Relaxed structures from a DFT study of CHCCH adsorbed on Si-terminated PtSi(011) (axes b < a < c)

They can include metastable forms and reference structures, such as a clean host or a free molecule. Learned potentials proposed many of the starting structures, and made any amorphous part.

A slab (C3H2Pt48Si48), relaxed in rev-vdW-DF2 with the first 48 atoms held:
101
Lattice="13.2958 0 0 -5.9615 11.8844 0 0 0 25" pbc="T T F"
Si 6.135 1.099 6
Si 12.101 1.52 6
Si 1.321 4.07 6
Si 7.286 4.491 6
Si -3.494 7.041 6
Si 2.472 7.462 6
Si 4.988 10.012 6
Si -2.342 10.433 6
Pt 3.877 0.831 6.859
Pt 8.06 2.352 6.859
Pt -0.938 3.802 6.859
Pt 3.245 5.323 6.859
Pt 7.544 6.773 6.859
Pt -1.569 8.294 6.859
Pt 2.729 9.744 6.859
Pt 6.912 11.265 6.859
Pt 10.164 0.376 7.21
Pt 1.167 1.826 7.21
Pt 5.35 3.347 7.21
Pt 9.648 4.797 7.21
Pt 0.535 6.318 7.21
Pt 4.834 7.768 7.21
Pt -4.279 9.289 7.21
Pt 0.019 10.739 7.21
Si 7.906 0.108 8.069
Si 10.422 2.658 8.069
Si 3.091 3.079 8.069
Si 5.607 5.629 8.069
Si -1.723 6.051 8.069
Si 0.793 8.601 8.069
Si 6.758 9.022 8.069
Si -4.021 11.572 8.069
Si 4.608 0.151 9.099
Si 7.124 2.701 9.099
Si -0.206 3.122 9.099
Si 2.31 5.672 9.099
Si 8.275 6.093 9.099
Si -2.505 8.643 9.099
Si 3.461 9.065 9.099
Si 5.977 11.615 9.099
Pt 0.567 0.984 9.958
Pt 4.866 2.433 9.958
Pt 9.049 3.955 9.958
Pt 0.051 5.405 9.958
Pt 4.234 6.926 9.958
Pt 8.533 8.376 9.958
Pt -0.58 9.897 9.958
Pt 3.719 11.347 9.958
Pt 5.797 9.402 10.249
Pt 6.952 0.473 10.266
Pt 11.173 1.967 10.267
Pt 2.14 3.446 10.269
Pt 6.355 4.924 10.257
Pt -2.673 6.413 10.26
Pt 1.546 7.907 10.262
Pt -3.27 10.877 10.28
Si 6.527 7.244 11.037
Si 2.846 1.302 11.124
Si 8.941 1.637 11.124
Si -1.969 4.27 11.114
Si 4.128 4.603 11.127
Si -0.686 7.582 11.126
Si 1.692 10.212 11.12
Si 7.79 10.564 11.124
Si -0.429 1.231 12.287
Si 5.516 1.645 12.3
Si 8.037 4.169 12.277
Si 0.716 4.624 12.288
Si 3.216 7.167 12.299
Si 9.207 7.585 12.282
Si -1.599 10.135 12.294
Si 4.389 10.56 12.279
Pt 10.536 0.975 13.047
Pt 1.545 2.448 13.044
Pt 10.02 5.393 13.033
Pt 5.224 8.359 12.96
Pt 0.391 11.341 13.037
Pt 5.698 3.942 13.106
Pt 7.25 6.353 13.085
Pt 0.904 6.924 13.062
Pt -3.937 9.864 13.109
Pt 3.554 0.407 13.206
Pt 7.829 1.901 13.207
Pt -1.242 3.395 13.193
Pt 3.034 4.886 13.231
Pt -1.796 7.844 13.209
Pt 2.43 9.344 13.201
Pt 6.696 10.837 13.221
Si 5.006 6.118 14.12
Si 7.418 8.671 14.116
Si 1.285 0.197 14.181
Si 3.798 2.696 14.171
Si 9.772 3.142 14.16
Si -1.02 5.68 14.168
Si 0.146 9.094 14.166
Si 2.669 11.63 14.158
C 7.425 7.824 15.817
C 5.032 6.859 15.868
C 6.234 7.337 16.102
H 8.358 7.508 16.29
H 4.122 7.145 16.401

A slab (C3H2Pt48Si48), relaxed in rev-vdW-DF2 with the first 48 atoms held:
101
Lattice="13.2958 0 0 -5.9615 11.8844 0 0 0 25" pbc="T T F"
Si 6.135 1.099 6
Si 12.101 1.52 6
Si 1.321 4.07 6
Si 7.286 4.491 6
Si -3.494 7.041 6
Si 2.472 7.462 6
Si 4.988 10.012 6
Si -2.342 10.433 6
Pt 3.877 0.831 6.859
Pt 8.06 2.352 6.859
Pt -0.938 3.802 6.859
Pt 3.245 5.323 6.859
Pt 7.544 6.773 6.859
Pt -1.569 8.294 6.859
Pt 2.729 9.744 6.859
Pt 6.912 11.265 6.859
Pt 10.164 0.376 7.21
Pt 1.167 1.826 7.21
Pt 5.35 3.347 7.21
Pt 9.648 4.797 7.21
Pt 0.535 6.318 7.21
Pt 4.834 7.768 7.21
Pt -4.279 9.289 7.21
Pt 0.019 10.739 7.21
Si 7.906 0.108 8.069
Si 10.422 2.658 8.069
Si 3.091 3.079 8.069
Si 5.607 5.629 8.069
Si -1.723 6.051 8.069
Si 0.793 8.601 8.069
Si 6.758 9.022 8.069
Si -4.021 11.572 8.069
Si 4.608 0.151 9.099
Si 7.124 2.701 9.099
Si -0.206 3.122 9.099
Si 2.31 5.672 9.099
Si 8.275 6.093 9.099
Si -2.505 8.643 9.099
Si 3.461 9.065 9.099
Si 5.977 11.615 9.099
Pt 0.567 0.984 9.958
Pt 4.866 2.433 9.958
Pt 9.049 3.955 9.958
Pt 0.051 5.405 9.958
Pt 4.234 6.926 9.958
Pt 8.533 8.376 9.958
Pt -0.58 9.897 9.958
Pt 3.719 11.347 9.958
Pt 11.193 1.97 10.25
Pt 6.941 0.461 10.257
Pt 2.137 3.441 10.267
Pt 6.357 4.944 10.26
Pt -2.68 6.411 10.28
Pt 1.547 7.915 10.27
Pt 5.801 9.384 10.262
Pt -3.267 10.883 10.266
Si 8.937 1.654 11.037
Si 2.842 1.299 11.124
Si -1.959 4.273 11.125
Si 4.126 4.612 11.114
Si 6.511 7.244 11.126
Si -0.686 7.585 11.124
Si 1.69 10.211 11.128
Si 7.797 10.548 11.119
Si -0.437 1.232 12.279
Si 5.511 1.626 12.277
Si 8.04 4.204 12.282
Si 0.72 4.626 12.287
Si 3.239 7.171 12.288
Si 9.203 7.573 12.294
Si -1.576 10.125 12.3
Si 4.391 10.546 12.3
Pt 10.517 0.99 12.961
Pt 1.536 2.428 13.047
Pt 5.716 3.948 13.033
Pt 0.923 6.936 13.044
Pt -3.907 9.893 13.038
Pt 7.816 1.902 13.084
Pt 10.01 5.362 13.109
Pt 5.211 8.371 13.063
Pt 0.395 11.319 13.106
Pt 3.576 0.423 13.208
Pt -1.223 3.418 13.223
Pt 3.018 4.87 13.194
Pt 7.243 6.37 13.21
Pt -1.802 7.816 13.207
Pt 2.433 9.361 13.232
Pt 6.689 10.819 13.201
Si 9.812 3.093 14.116
Si 2.65 11.675 14.121
Si 1.291 0.174 14.158
Si 3.815 2.717 14.16
Si -0.974 5.694 14.181
Si 4.961 6.093 14.168
Si 7.49 8.666 14.165
Si 0.134 9.061 14.171
C 9.044 2.717 15.812
C 9.254 0.145 15.872
C 9.143 1.435 16.101
H 8.331 3.406 16.272
H 3.949 11.343 16.411

A slab (C3H2Pt48Si48), relaxed in rev-vdW-DF2 with the first 48 atoms held:
101
Lattice="13.2958 0 0 -5.9615 11.8844 0 0 0 25" pbc="T T F"
Si 6.135 1.099 6
Si 12.101 1.52 6
Si 1.321 4.07 6
Si 7.286 4.491 6
Si -3.494 7.041 6
Si 2.472 7.462 6
Si 4.988 10.012 6
Si -2.342 10.433 6
Pt 3.877 0.831 6.859
Pt 8.06 2.352 6.859
Pt -0.938 3.802 6.859
Pt 3.245 5.323 6.859
Pt 7.544 6.773 6.859
Pt -1.569 8.294 6.859
Pt 2.729 9.744 6.859
Pt 6.912 11.265 6.859
Pt 10.164 0.376 7.21
Pt 1.167 1.826 7.21
Pt 5.35 3.347 7.21
Pt 9.648 4.797 7.21
Pt 0.535 6.318 7.21
Pt 4.834 7.768 7.21
Pt -4.279 9.289 7.21
Pt 0.019 10.739 7.21
Si 7.906 0.108 8.069
Si 10.422 2.658 8.069
Si 3.091 3.079 8.069
Si 5.607 5.629 8.069
Si -1.723 6.051 8.069
Si 0.793 8.601 8.069
Si 6.758 9.022 8.069
Si -4.021 11.572 8.069
Si 4.608 0.151 9.099
Si 7.124 2.701 9.099
Si -0.206 3.122 9.099
Si 2.31 5.672 9.099
Si 8.275 6.093 9.099
Si -2.505 8.643 9.099
Si 3.461 9.065 9.099
Si 5.977 11.615 9.099
Pt 0.567 0.984 9.958
Pt 4.866 2.433 9.958
Pt 9.049 3.955 9.958
Pt 0.051 5.405 9.958
Pt 4.234 6.926 9.958
Pt 8.533 8.376 9.958
Pt -0.58 9.897 9.958
Pt 3.719 11.347 9.958
Pt 6.952 0.473 10.266
Pt 11.173 1.967 10.265
Pt 2.137 3.442 10.269
Pt 6.356 4.931 10.259
Pt -2.673 6.41 10.259
Pt 1.544 7.907 10.261
Pt 5.793 9.401 10.256
Pt -3.266 10.875 10.281
Si 6.528 7.247 11.033
Si 2.844 1.3 11.128
Si 8.942 1.637 11.122
Si -1.966 4.267 11.116
Si 4.117 4.609 11.124
Si -0.688 7.581 11.124
Si 1.694 10.212 11.121
Si 7.799 10.562 11.109
Si -0.427 1.228 12.285
Si 5.519 1.639 12.295
Si 8.046 4.164 12.278
Si 0.719 4.618 12.293
Si 3.201 7.161 12.294
Si 9.219 7.585 12.286
Si -1.596 10.137 12.298
Si 4.384 10.551 12.282
Pt 10.54 0.973 13.036
Pt 10.023 5.39 13.034
Pt 5.207 8.328 12.964
Pt 0.392 11.342 13.042
Pt 1.544 2.441 13.053
Pt 5.698 3.95 13.057
Pt 7.259 6.36 13.083
Pt 0.898 6.922 13.061
Pt -3.927 9.864 13.113
Pt 3.561 0.413 13.211
Pt 7.828 1.897 13.205
Pt -1.24 3.39 13.198
Pt 3.032 4.888 13.24
Pt -1.79 7.843 13.211
Pt 2.428 9.343 13.203
Pt 6.693 10.816 13.182
Si 5.002 6.141 14.133
Si 7.433 8.634 14.127
Si 1.276 0.172 14.158
Si 3.816 2.712 14.155
Si 9.777 3.127 14.165
Si -1.019 5.677 14.165
Si 0.147 9.095 14.169
Si 2.672 11.634 14.163
C 5.594 6.258 15.928
C 6.925 8.479 15.941
C 6.258 7.368 16.165
H 5.77 5.313 16.452
H 6.792 9.399 16.518
